Relaxed structures from a DFT study of these cases:
- an O vacancy near the interface of amorphous Al2O3 on amorphous InGa3Zn2O8
- an O vacancy with added H near the interface of amorphous Al2O3 on amorphous InGa3Zn2O8

They can include metastable forms and reference structures, such as a clean host or a free molecule. Learned potentials proposed many of the starting structures, and made any amorphous part.

A periodic cell (Al52Ga30HIn10O157Zn20, charge +3), relaxed in r2SCAN:
270
Lattice="11 0 0 0 11 0 0 0 25.3497" pbc="T T T"
O 7.909 9.404 0.206
Ga 8.362 3.914 0.276
O 0.32 9.93 0.278
In 2.55 3.927 0.451
O 5.614 7.195 0.63
Zn 7.583 0.346 0.667
Zn 3.67 0.689 0.708
Ga 9.624 9.118 0.921
Ga 5.574 5.253 0.955
Ga 3.482 7.361 0.996
O 8.986 5.484 1.111
O 5.881 3.235 1.212
O 3.719 5.487 1.171
In 0.025 6.219 1.248
O 1.56 7.75 1.192
O 9.03 2.84 1.634
O 3.058 2.311 1.667
Zn 10.966 2.895 1.713
O 3.333 10.094 1.707
O 0.416 1.018 1.79
Zn 1.48 9.714 1.901
O 9.02 10.582 2.118
O 6.305 0.381 2.154
O 0.843 4.488 2.296
O 9.888 7.807 2.304
Ga 6.068 2.115 2.622
Zn 8.325 6.404 2.735
O 6.052 5.534 2.784
O 3.987 7.823 2.768
O 7.288 8.017 3.028
Ga 10.311 0.401 3.154
Zn 8.723 3.664 3.307
Ga 5.67 7.302 3.343
Ga 2.846 2.021 3.438
Ga 3.897 9.872 3.424
In 7.321 10.029 3.418
O 0.391 9.842 3.583
O 0.961 6.735 3.848
O 4.665 2.565 3.85
Zn 4.791 4.598 3.866
Ga 10.72 8.087 3.938
O 7.286 2.47 3.967
O 2.908 0.354 4.108
Ga 1.291 4.837 4.051
O 9.994 1.877 4.278
O 8.745 5.257 4.298
Zn 2.808 7.154 4.27
O 5.465 9.782 4.368
O 1.767 2.965 4.543
O 3.13 5.237 4.666
O 8.65 10.699 4.922
O 2.997 8.914 5.003
Zn 1.643 10.338 5.075
Ga 8.306 1.534 5.235
O 5.255 7.227 5.164
Ga 5.481 2.467 5.552
O 5.893 4.277 5.615
O 10.031 7.995 5.611
Zn 10.692 2.93 5.802
O 0.514 4.706 5.786
Ga 4.679 8.865 5.924
O 6.656 1.193 6.153
In 7.8 5.005 6.173
Zn 4.789 5.867 6.378
O 8.75 2.885 6.544
In 2.436 3.857 6.474
Zn 10.711 6.311 6.537
In 9.067 9.546 6.643
O 0.575 10.284 6.629
O 4.023 2.421 6.712
O 4.541 10.457 6.958
O 7.025 9.145 7.142
O 0.916 2.438 7.352
O 1.304 7.007 7.439
Ga 6.321 10.826 7.375
O 9.149 5.78 7.499
Zn 1.539 0.599 7.604
O 3.633 5.058 7.714
O 6.296 5.971 7.676
O 4.197 8.023 7.696
Ga 0.856 8.723 7.668
O 8.706 0.211 8.067
Ga 4.377 1.883 8.423
O 10.115 8.842 8.383
In 7.952 2.216 8.5
Zn 2.856 6.694 8.627
Ga 3.827 9.761 8.584
O 6.055 1.15 8.718
In 6.115 7.834 8.687
O 3.059 0.703 8.836
Ga 5.35 4.803 8.902
O 2.033 9.407 8.861
Ga 0.263 2.629 9.082
O 7.037 3.975 9.199
Zn 8.678 5.075 9.195
O 0.154 0.815 9.599
O 9.62 3.24 9.603
O 5.384 9.669 9.63
O 4.405 3.257 9.658
O 1.488 3.818 9.773
Ga 9.484 7.907 9.784
Ga 9.493 10.938 9.762
O 4.688 6.293 9.889
O 7.699 7.583 9.973
Zn 1.765 10.921 10.233
O 9.854 6.226 10.434
Zn 6.237 0.207 10.537
O 8.158 1.03 10.552
O 1.864 6.8 10.576
Ga 2.955 3.222 10.767
O 9.824 9.447 10.922
In 0.579 5.251 11.013
O 2.701 9.711 11.345
O 2.382 1.609 11.452
Zn 7.802 6.52 11.566
In 9.102 2.665 11.713
Ga 4.335 6.132 11.668
Ga 2.03 8.132 11.832
O 3.236 4.588 12.02
O 5.228 0.866 12.075
O 8.298 4.591 12.232
O 10.997 3.678 12.273
Zn 3.594 0 12.428
O 6.022 6.052 12.381
O 10.335 1.09 12.684
O 3.533 7.44 12.748
Ga 9.835 9.062 12.732
Ga 1.125 1.398 12.8
O 8.382 7.883 12.961
O 0.44 8.026 12.98
Al 6.888 4.772 13.228
H 9.772 5.45 13.278
Ga 6.147 1.689 13.402
O 7.956 1.879 13.412
O 5.702 3.505 13.473
O 1.949 10.936 13.565
Zn 3.826 3.904 13.693
O 10.491 5.486 13.948
O 6.667 10.274 13.949
O 1.616 2.676 14.016
Al 0.2 3.783 14.091
Ga 7.075 8.532 14.078
Ga 9.26 0.914 14.294
O 9.664 10.033 14.299
Al 0.373 6.992 14.453
Al 3.704 7.507 14.513
O 7.362 5.666 14.717
O 4.163 5.749 14.934
O 2 6.763 15
O 5.649 7.675 14.989
O 10.119 2.605 15.099
O 3.286 9.179 15.126
O 5.649 1.457 15.245
Al 1.994 10.466 15.221
Al 6.559 10.964 15.541
O 3.459 3.466 15.594
Al 5.795 5.889 15.643
O 10.165 7.442 15.632
O 1.051 4.314 15.689
Al 1.88 2.643 15.834
Al 2.615 5.249 15.805
Al 8.552 6.563 15.848
O 7.999 8.399 15.88
Al 9.829 9.205 15.949
O 8.263 0.306 16.046
O 2.308 0.98 16.1
O 0.57 9.808 16.084
Al 4.936 2.739 16.274
O 5.803 4.266 16.534
Al 9.56 3.403 16.558
O 5.699 9.855 16.556
O 8.956 5.041 16.695
Al 4.066 9.324 16.716
Al 6.408 8.25 16.912
O 7.945 2.768 17.057
O 6.912 6.45 17.09
O 4.407 7.679 17.224
Al 7.322 4.42 17.394
Al 8.044 1.123 17.644
O 2.776 5.41 17.555
O 2.899 10.172 17.589
O 4.406 1.962 17.731
O 1.633 2.688 17.769
Al 1.149 9.638 17.808
Al 2.786 0.993 17.978
O 1.548 7.933 18.138
O 10.226 3.35 18.188
Al 3.083 7.045 18.224
O 10.315 9.128 18.198
O 6.606 0.52 18.387
Al 1.552 4.417 18.424
O 9.539 0.816 18.507
O 0.273 5.612 18.507
O 7.029 8.534 18.538
O 1.042 0.286 18.603
Al 0.054 1.85 18.668
O 9.184 6.796 18.932
Al 10.93 7.369 18.901
Al 9.625 4.987 19
Al 7.432 6.831 18.994
O 7.667 4.808 19.07
Al 5.251 1.512 19.284
Al 9.619 10.265 19.426
O 4.782 9.322 19.611
Al 6.487 9.97 19.6
O 3.474 0.898 19.708
O 3.586 6.797 19.854
O 2.101 4.29 20.131
O 6.087 6.414 20.075
O 6.131 2.865 20.164
O 0.646 1.962 20.312
O 8.133 10.217 20.284
Al 1.172 0.186 20.523
Al 6.251 4.659 20.574
O 0.351 7.425 20.629
Al 5.038 7.828 20.642
O 2.199 9.72 20.563
O 5.779 0.424 20.671
O 9.961 4.71 20.698
Al 3.896 10.412 20.732
O 10.617 10.377 20.822
Al 3.116 5.537 20.958
Al 1.5 3.067 21.315
O 4.527 4.581 21.417
O 6.459 8.712 21.372
Al 6.744 1.721 21.574
Al 0.208 5.83 21.613
Al 1.849 8.18 21.555
O 8.416 2.398 21.946
O 3.744 8.303 21.879
Al 7.774 9.675 21.949
O 7.328 4.916 22.026
O 1.956 6.309 22.019
Al 8.99 4.243 22.134
O 1.184 0.437 22.302
O 2.851 2.469 22.302
O 0.602 4.047 22.426
O 4.033 10.94 22.521
Al 10.772 10.245 22.644
Al 4.296 3.395 22.712
O 7.181 0.175 22.813
O 9.889 6.011 22.807
O 9.246 9.103 22.752
O 5.78 2.477 22.876
O 0.94 8.855 23.036
Al 2.638 0.849 23.102
O 5.133 6.457 23.253
Al 6.689 5.808 23.434
Al 4.327 7.956 23.489
Al 5.511 10.855 23.538
Al 8.796 1.728 23.563
Al 9.371 7.499 23.563
O 10.126 0.583 23.908
O 9.388 3.624 23.922
O 7.688 7.16 24.006
Al 0.155 3.999 24.1
O 5.547 9.165 24.075
O 4.171 3.533 24.459
O 3.003 8.044 24.632
O 2.216 0.577 24.745
Al 5.816 2.625 24.79
O 6.74 4.627 24.807
Al 1.176 8.416 24.79
O 5.237 0.893 24.929
O 7.639 1.988 24.892
O 1.01 5.22 24.997
O 10.391 7.729 24.989
O 0.642 2.64 25.112
Al 6.702 8.232 25.059
Al 0.52 0.788 25.279

A periodic cell (Al52Ga30HIn10O157Zn20, charge +3), relaxed in r2SCAN:
270
Lattice="11 0 0 0 11 0 0 0 25.3497" pbc="T T T"
O 7.905 9.428 0.223
Ga 8.369 3.929 0.254
O 0.31 9.934 0.298
In 2.525 3.922 0.485
O 5.567 7.201 0.582
Zn 7.625 0.383 0.741
Zn 3.659 0.679 0.725
Ga 9.616 9.12 0.942
Ga 5.551 5.25 0.974
Ga 3.486 7.372 0.988
O 8.988 5.484 1.133
O 5.866 3.232 1.234
O 3.7 5.492 1.174
O 1.563 7.754 1.188
In 0.029 6.22 1.273
O 8.997 2.832 1.622
O 3.056 2.302 1.686
Zn 10.93 2.887 1.723
O 3.336 10.083 1.722
O 0.407 1.018 1.8
Zn 1.48 9.713 1.917
O 9.017 10.587 2.144
O 6.289 0.373 2.173
O 0.851 4.462 2.295
O 9.883 7.816 2.322
Ga 6.048 2.108 2.642
Zn 8.319 6.416 2.738
O 6.033 5.543 2.789
O 3.982 7.82 2.776
O 7.262 8.023 2.991
Ga 10.323 0.392 3.179
Zn 8.692 3.666 3.29
Ga 5.659 7.304 3.371
Ga 3.898 9.855 3.444
In 7.307 10.023 3.443
Ga 2.844 2.011 3.458
O 0.402 9.839 3.605
O 0.956 6.719 3.806
O 4.659 2.558 3.877
Zn 4.789 4.593 3.887
O 7.285 2.454 3.969
Ga 10.727 8.08 3.954
O 2.916 0.341 4.121
Ga 1.291 4.821 4.054
O 10.004 1.862 4.294
O 8.731 5.254 4.283
Zn 2.794 7.143 4.267
O 5.459 9.758 4.402
O 1.768 2.952 4.568
O 3.124 5.232 4.675
O 8.641 10.677 4.94
O 2.985 8.893 5.025
Zn 1.656 10.347 5.111
Ga 8.309 1.518 5.233
O 5.254 7.218 5.184
Ga 5.474 2.459 5.583
O 5.89 4.271 5.616
O 10.047 7.985 5.625
Zn 10.674 2.949 5.831
O 0.514 4.718 5.78
Ga 4.65 8.83 5.969
O 6.653 1.177 6.168
In 7.81 4.977 6.161
Zn 4.808 5.864 6.403
O 8.745 2.872 6.518
In 2.429 3.86 6.494
Zn 10.723 6.309 6.586
O 4.024 2.424 6.747
In 9.082 9.532 6.665
O 0.605 10.304 6.669
O 4.54 10.41 7.003
O 7.064 9.116 7.236
O 0.897 2.518 7.42
O 1.327 7.016 7.449
Ga 6.319 10.787 7.371
O 9.175 5.7 7.502
Zn 1.456 0.668 7.683
O 3.624 5.072 7.734
O 6.316 5.965 7.685
O 4.224 7.989 7.748
Ga 0.898 8.739 7.687
O 8.763 0.212 8.051
Ga 4.378 1.839 8.45
O 10.149 8.815 8.375
In 7.941 2.176 8.467
O 6.038 1.073 8.735
Zn 2.858 6.726 8.656
Ga 3.841 9.718 8.653
O 3.054 0.661 8.839
In 6.17 7.765 8.794
Ga 5.274 4.766 8.878
O 2.043 9.354 8.945
O 6.905 3.869 9.046
Ga 0.191 2.775 9.139
Zn 8.346 5.188 9.134
O 0.151 0.889 9.604
O 9.499 3.278 9.578
O 4.345 3.231 9.663
O 5.411 9.565 9.711
Ga 9.576 7.864 9.78
Ga 9.505 10.96 9.768
O 1.408 3.944 9.864
O 4.784 6.241 9.945
O 7.887 7.116 9.884
Zn 1.766 10.983 10.252
O 8.125 0.999 10.528
Zn 6.24 0.147 10.564
Ga 2.899 3.264 10.744
O 10.237 6.415 10.677
O 2.209 6.873 10.762
O 9.725 9.442 10.896
In 0.807 5.312 11.41
O 2.777 9.835 11.357
O 2.333 1.675 11.47
Ga 4.046 6.355 11.625
In 9.033 2.642 11.656
Zn 8.578 6.301 11.721
O 7.947 4.51 11.9
O 5.213 0.875 12.038
O 3.066 4.675 12.009
Ga 2.056 8.327 11.951
O 10.9 3.455 12.295
Zn 3.541 0.15 12.505
O 5.873 6.526 12.476
O 10.251 0.966 12.627
Ga 9.8 9.085 12.716
Ga 0.996 1.513 12.766
Al 6.54 4.915 12.824
O 3.474 7.582 12.948
O 8.442 7.79 12.935
O 5.419 3.602 13.108
O 0.51 8.244 13.063
Ga 6.066 1.884 13.264
O 7.881 1.931 13.361
O 0.284 5.567 13.524
Ga 6.671 8.094 13.462
O 1.883 0.056 13.587
Zn 3.565 3.817 13.666
O 6.551 9.9 13.711
O 1.694 2.758 13.997
Al 0.259 3.87 14.053
Ga 9.206 0.932 14.231
O 9.658 10.043 14.27
Al 0.566 7.024 14.413
O 7.109 5.358 14.464
Al 3.705 7.545 14.713
H 7.907 4.961 14.847
O 10.172 2.596 15.034
O 4.157 5.74 14.963
O 5.568 1.417 15.061
O 5.793 7.601 15.081
O 3.34 9.296 15.168
Al 1.986 10.506 15.222
Al 6.485 10.824 15.187
O 2.078 6.88 15.258
O 3.45 3.462 15.641
O 10.365 7.386 15.637
Al 5.788 5.823 15.651
O 8.099 0.365 15.815
O 1.031 4.312 15.769
Al 9.925 9.162 15.789
Al 1.862 2.66 15.863
Al 2.628 5.261 15.868
O 2.278 0.997 16.141
O 0.586 9.822 16.139
Al 4.921 2.659 16.232
O 8.314 8.451 16.247
O 8.895 4.984 16.355
Al 9.593 3.372 16.485
O 5.816 4.184 16.52
O 5.766 9.864 16.464
Al 8.968 6.782 16.598
Al 6.584 8.292 16.758
Al 4.124 9.377 16.769
O 7.986 2.726 17.003
O 6.957 6.392 17.038
O 4.343 7.677 17.14
Al 7.351 4.354 17.332
Al 7.994 1.034 17.481
O 2.824 5.37 17.623
O 4.425 1.903 17.716
O 2.933 10.187 17.661
O 1.63 2.685 17.821
Al 1.19 9.626 17.874
Al 2.786 0.994 18.013
O 10.197 3.355 18.147
Al 3.132 7.027 18.23
O 1.61 7.902 18.175
O 6.615 0.485 18.379
O 9.518 0.76 18.375
O 9.198 6.755 18.447
O 10.464 9.088 18.409
Al 1.602 4.398 18.474
O 6.926 8.453 18.521
O 1.043 0.305 18.636
Al 0.03 1.841 18.643
O 0.297 5.579 18.592
Al 7.353 6.751 18.891
Al 0.023 7.375 18.913
O 7.767 4.819 18.976
Al 9.659 4.904 19.026
Al 5.266 1.478 19.283
Al 9.63 10.274 19.426
O 4.779 9.325 19.637
Al 6.483 9.958 19.553
O 3.503 0.881 19.746
O 3.627 6.784 19.88
O 6.115 2.908 20.139
O 6.105 6.362 20.074
O 2.11 4.281 20.185
O 8.131 10.105 20.238
O 0.586 2.001 20.312
Al 1.118 0.221 20.542
O 2.105 9.715 20.543
O 5.875 0.447 20.681
Al 6.171 4.657 20.665
O 9.886 4.765 20.733
O 0.268 7.412 20.659
Al 5.055 7.815 20.671
Al 3.818 10.339 20.758
O 10.537 10.493 20.874
Al 3.103 5.548 20.994
Al 1.462 3.066 21.347
O 6.443 8.685 21.426
Al 6.734 1.793 21.527
O 4.494 4.57 21.471
Al 1.798 8.196 21.574
Al 0.174 5.841 21.655
O 3.708 8.394 21.86
Al 7.778 9.649 21.925
O 8.396 2.406 21.973
O 1.933 6.347 22.021
O 7.288 4.91 22.068
Al 8.958 4.25 22.207
O 1.184 0.45 22.314
O 2.81 2.476 22.34
O 0.559 4.072 22.436
O 4.036 10.964 22.509
Al 4.264 3.37 22.747
Al 10.748 10.261 22.666
O 9.858 6.05 22.825
O 9.235 9.097 22.756
O 7.266 0.182 22.852
O 5.757 2.453 22.87
O 0.917 8.874 23.048
Al 2.634 0.847 23.123
O 5.125 6.535 23.135
Al 8.623 1.489 23.509
Al 6.65 5.843 23.458
Al 4.316 8.021 23.472
Al 5.521 10.9 23.528
Al 9.344 7.514 23.599
O 10.09 0.55 23.913
O 9.361 3.725 23.959
O 7.66 7.178 24.041
Al 0.123 3.999 24.124
O 5.542 9.213 24.077
O 4.161 3.538 24.482
O 2.994 8.063 24.619
O 2.201 0.564 24.759
Al 5.803 2.633 24.819
O 6.699 4.644 24.821
Al 1.164 8.427 24.803
O 5.204 0.912 24.924
O 7.615 1.976 24.892
O 1.002 5.217 25.009
O 10.38 7.738 25.01
O 0.621 2.631 25.115
Al 6.682 8.272 25.078
Al 0.503 0.788 25.293

A periodic cell (Al52Ga30HIn10O157Zn20, charge +3), relaxed in r2SCAN:
270
Lattice="11 0 0 0 11 0 0 0 25.3497" pbc="T T T"
O 7.897 9.367 0.239
O 0.329 9.919 0.317
Ga 8.362 4.033 0.351
In 2.542 3.9 0.506
Zn 7.596 0.316 0.676
Zn 3.677 0.671 0.75
O 5.585 7.136 0.674
Ga 5.545 5.207 1.008
Ga 3.475 7.336 1.016
Ga 9.62 9.107 0.964
O 5.888 3.204 1.23
O 3.696 5.458 1.222
O 9.011 5.556 1.167
O 1.565 7.756 1.228
In 0.064 6.226 1.335
O 9.012 2.877 1.623
O 3.063 2.281 1.704
O 3.345 10.068 1.726
O 0.408 1.016 1.816
Zn 10.945 2.881 1.751
Zn 1.491 9.696 1.947
O 6.29 0.35 2.146
O 9.019 10.584 2.132
O 0.868 4.45 2.313
O 9.897 7.825 2.354
Ga 6.061 2.08 2.645
O 6.046 5.499 2.82
Zn 8.351 6.422 2.824
O 3.981 7.805 2.789
O 7.266 8.012 3.012
Ga 10.313 0.377 3.197
Zn 8.725 3.628 3.353
Ga 5.662 7.272 3.359
In 7.311 10.018 3.442
Ga 2.859 2 3.481
Ga 3.905 9.836 3.452
O 0.413 9.843 3.625
O 0.963 6.705 3.805
O 4.676 2.534 3.884
Zn 4.801 4.57 3.928
O 7.302 2.418 3.961
Ga 10.751 8.084 3.982
O 2.923 0.325 4.122
Ga 1.305 4.804 4.078
O 10.003 1.88 4.282
O 8.736 5.23 4.329
Zn 2.804 7.128 4.296
O 5.467 9.759 4.407
O 1.779 2.94 4.583
O 3.131 5.219 4.694
O 8.678 10.67 4.922
O 2.991 8.886 5.03
Zn 1.675 10.351 5.138
Ga 8.312 1.499 5.246
O 5.247 7.205 5.176
Ga 5.471 2.431 5.604
O 5.893 4.239 5.642
O 10.049 7.97 5.637
O 0.52 4.706 5.795
Zn 10.668 2.945 5.859
Ga 4.662 8.82 5.975
O 6.655 1.143 6.16
In 7.798 4.967 6.218
Zn 4.795 5.864 6.411
O 8.749 2.847 6.527
In 2.429 3.846 6.522
Zn 10.728 6.297 6.613
In 9.089 9.526 6.674
O 0.605 10.293 6.677
O 4.018 2.403 6.756
O 4.534 10.402 7.004
O 7.066 9.108 7.219
O 0.898 2.507 7.436
O 1.35 7.007 7.439
Ga 6.311 10.771 7.384
O 9.192 5.677 7.531
Zn 1.443 0.649 7.718
O 3.629 5.062 7.747
O 6.313 5.973 7.668
Ga 0.904 8.724 7.695
O 4.227 7.981 7.751
O 8.78 0.196 8.061
O 10.155 8.78 8.367
Ga 4.38 1.833 8.465
In 7.95 2.157 8.48
O 6.044 1.07 8.732
Zn 2.862 6.715 8.682
Ga 3.839 9.71 8.659
In 6.18 7.757 8.796
O 3.06 0.655 8.855
Ga 5.296 4.764 8.88
O 6.932 3.876 9
O 2.04 9.357 8.951
Ga 0.204 2.775 9.16
Zn 8.415 5.159 9.194
O 0.164 0.884 9.611
O 9.507 3.274 9.582
O 4.363 3.232 9.669
O 5.427 9.566 9.691
Ga 9.577 7.852 9.785
Ga 9.513 10.962 9.788
O 1.412 3.952 9.877
O 4.802 6.237 9.945
O 7.886 7.116 9.888
Zn 1.781 10.984 10.28
O 8.124 1.002 10.523
Zn 6.245 0.136 10.568
Ga 2.913 3.278 10.746
O 10.221 6.379 10.66
O 2.224 6.874 10.76
O 9.739 9.435 10.893
In 0.811 5.322 11.439
O 2.817 9.83 11.355
O 2.328 1.698 11.475
Ga 4.085 6.345 11.636
In 9.024 2.666 11.662
Zn 8.563 6.306 11.734
O 7.927 4.516 11.883
O 5.201 0.875 12.016
O 3.072 4.685 12.009
Ga 2.096 8.322 11.958
O 10.856 3.509 12.33
Zn 3.533 0.163 12.516
O 5.912 6.513 12.478
O 10.243 1.004 12.593
Ga 9.823 9.08 12.714
Ga 0.978 1.554 12.762
Al 6.56 4.901 12.884
O 8.46 7.792 12.948
O 3.51 7.564 12.955
O 5.399 3.603 13.074
O 0.545 8.262 13.058
Ga 6.057 1.896 13.228
O 7.866 1.932 13.342
O 0.338 5.6 13.534
Ga 6.675 8.087 13.456
O 1.861 0.077 13.565
Zn 3.554 3.834 13.663
O 6.557 9.9 13.673
O 1.623 2.773 14.011
Al 0.203 3.92 14.114
Ga 9.223 0.978 14.217
O 9.687 10.091 14.231
Al 0.615 7.051 14.427
O 7.088 5.232 14.537
Al 3.777 7.527 14.728
O 5.561 1.418 15.02
H 7.972 5.047 14.988
O 4.216 5.715 15.016
O 10.104 2.601 15.088
O 5.778 7.602 15.057
O 3.317 9.313 15.14
Al 6.486 10.833 15.138
Al 1.955 10.516 15.195
O 2.134 6.887 15.262
O 3.432 3.438 15.601
O 10.411 7.47 15.614
Al 5.857 5.747 15.745
Al 9.928 9.199 15.741
O 8.1 0.382 15.778
O 1.069 4.342 15.783
Al 1.822 2.667 15.855
Al 2.658 5.26 15.866
O 9.105 5.095 16.026
O 2.236 0.995 16.136
Al 4.881 2.635 16.185
O 8.33 8.5 16.187
O 0.566 9.866 16.154
O 5.754 9.883 16.417
Al 9.386 3.463 16.463
Al 8.978 6.785 16.503
O 5.741 4.144 16.683
Al 6.599 8.312 16.687
Al 4.105 9.408 16.724
O 6.987 6.502 16.981
O 7.875 2.711 17.107
O 4.325 7.725 17.144
Al 8.012 0.993 17.441
O 4.376 1.83 17.641
O 2.844 5.373 17.626
O 2.936 10.179 17.693
O 1.599 2.687 17.82
Al 1.164 9.638 17.878
Al 2.747 0.985 17.99
Al 6.831 3.806 18.02
O 10.126 3.372 18.092
Al 3.114 7.043 18.204
O 1.587 7.913 18.167
O 6.59 0.503 18.301
O 9.475 0.74 18.425
Al 1.605 4.403 18.445
O 9.232 6.778 18.369
O 6.932 8.518 18.468
O 10.46 9.115 18.477
O 1.025 0.321 18.643
Al 10.99 1.869 18.617
O 0.319 5.585 18.618
Al 7.364 6.769 18.774
Al 0.004 7.388 18.902
O 7.823 4.894 18.951
Al 9.664 4.936 18.965
Al 5.207 1.576 19.238
Al 6.516 10.055 19.385
O 5.927 3.288 19.476
Al 9.566 10.253 19.484
O 3.502 0.905 19.743
O 4.9 9.427 19.807
O 3.613 6.825 19.867
O 6.088 6.401 19.968
O 2.118 4.266 20.165
O 0.543 2.017 20.302
O 8.041 10.031 20.301
Al 1.056 0.23 20.539
O 5.984 0.79 20.613
Al 6.117 4.747 20.621
O 2.083 9.722 20.559
O 9.882 4.78 20.696
O 0.241 7.424 20.666
Al 5.08 7.827 20.689
Al 3.753 10.38 20.755
Al 3.089 5.554 20.949
O 10.479 10.515 20.92
Al 1.462 3.062 21.328
O 4.493 4.57 21.438
Al 0.156 5.84 21.618
Al 1.786 8.184 21.586
O 6.447 8.375 21.684
Al 6.875 1.514 21.899
O 3.691 8.314 21.895
O 7.27 4.905 22.026
O 1.909 6.316 21.998
Al 7.697 9.497 21.981
O 8.457 2.371 22.076
Al 8.968 4.306 22.172
O 1.179 0.471 22.306
O 2.823 2.499 22.34
O 0.531 4.05 22.426
O 4.028 10.951 22.488
Al 10.726 10.267 22.701
Al 4.282 3.401 22.759
O 9.835 6.005 22.832
O 9.221 9.08 22.801
O 7.04 10.972 22.841
O 5.808 2.536 22.865
Al 2.634 0.868 23.115
O 0.913 8.881 23.062
O 5.046 6.357 23.305
Al 6.644 5.808 23.464
Al 4.283 7.888 23.497
Al 9.335 7.488 23.63
Al 5.418 10.737 23.609
Al 8.975 1.882 23.728
O 10.167 0.598 23.982
O 9.404 3.688 24.004
Al 0.188 4.033 24.134
O 7.657 7.123 24.081
O 5.44 9.092 24.201
O 4.177 3.512 24.5
O 2.956 7.974 24.635
O 2.233 0.562 24.756
Al 5.836 2.606 24.811
O 6.748 4.612 24.834
Al 1.158 8.406 24.821
O 5.197 0.89 24.905
O 7.638 1.917 24.872
O 1.032 5.242 25.035
O 10.39 7.717 25.024
O 0.653 2.643 25.122
Al 6.67 8.197 25.137
Al 0.554 0.774 25.333
